Relaxed crystal structures

Ag2BaSiTe4 (I222), relaxed in r2SCAN:
{"group": "I222", "cell": {"a": 7.639, "b": 7.55, "c": 8.968}, "sites": [["Ba", "2a", 0, 0, 0], ["Si", "2c", 0, 0, 0.5], ["Ag", "4j", 0, 0.5, 0.2672], ["Te", "8k", 0.1927, 0.1933, 0.3412]]}

Ag2BeTe2 (P-4m2), relaxed in r2SCAN:
{"group": "P-4m2", "cell": {"a": 4.225, "c": 6.635}, "sites": [["Be", "1a", 0, 0, 0], ["Ag", "1c", 0.5, 0.5, 0.5], ["Ag", "1d", 0, 0, 0.5], ["Te", "2g", 0, 0.5, 0.2003]]}

Ag3BeTeI3 (R3m), relaxed in r2SCAN:
{"group": "R3m", "cell": {"a": 9.091, "c": 10.752}, "sites": [["Be", "3a", 0, 0, 0], ["Te", "3a", 0, 0, 0.22], ["I", "9b", 0.8522, 0.1478, 0.9157], ["Ag", "9b", 0.1573, 0.8427, 0.3177]]}

TlAgBe2Te4 (I-4), relaxed in r2SCAN:
{"group": "I-4", "cell": {"a": 6.156, "c": 11.869}, "sites": [["Ag", "2a", 0, 0, 0], ["Tl", "2c", 0, 0.5, 0.25], ["Be", "2b", 0, 0, 0.5], ["Be", "2d", 0, 0.5, 0.75], ["Te", "8g", 0.3016, 0.2412, 0.1199]]}
